Relaxed structures: Cu2InBS4

In Cu2InBS4, every Cu atom was replaced by Li or Au. Each began in the structure of Cu2InBS4, and the atoms and the lattice relaxed within its symmetry.

Cu2InBS4 (I-4), relaxed in HSE06:
{"group": "I-4", "cell": {"a": 5.265, "c": 10.216}, "sites": [["B", "2c", 0, 0.5, 0.25], ["Cu", "2a", 0, 0, 0], ["Cu", "2d", 0, 0.5, 0.75], ["In", "2b", 0, 0, 0.5], ["S", "8g", 0.2024, 0.2711, 0.1434]]}

Li2InBS4 (I-4), relaxed in PBEsol:
{"group": "I-4", "cell": {"a": 5.499, "c": 9.771}, "sites": [["B", "2c", 0, 0.5, 0.25], ["In", "2b", 0, 0, 0.5], ["Li", "2a", 0, 0, 0], ["Li", "2d", 0, 0.5, 0.75], ["S", "8g", 0.1996, 0.2829, 0.1424]]}
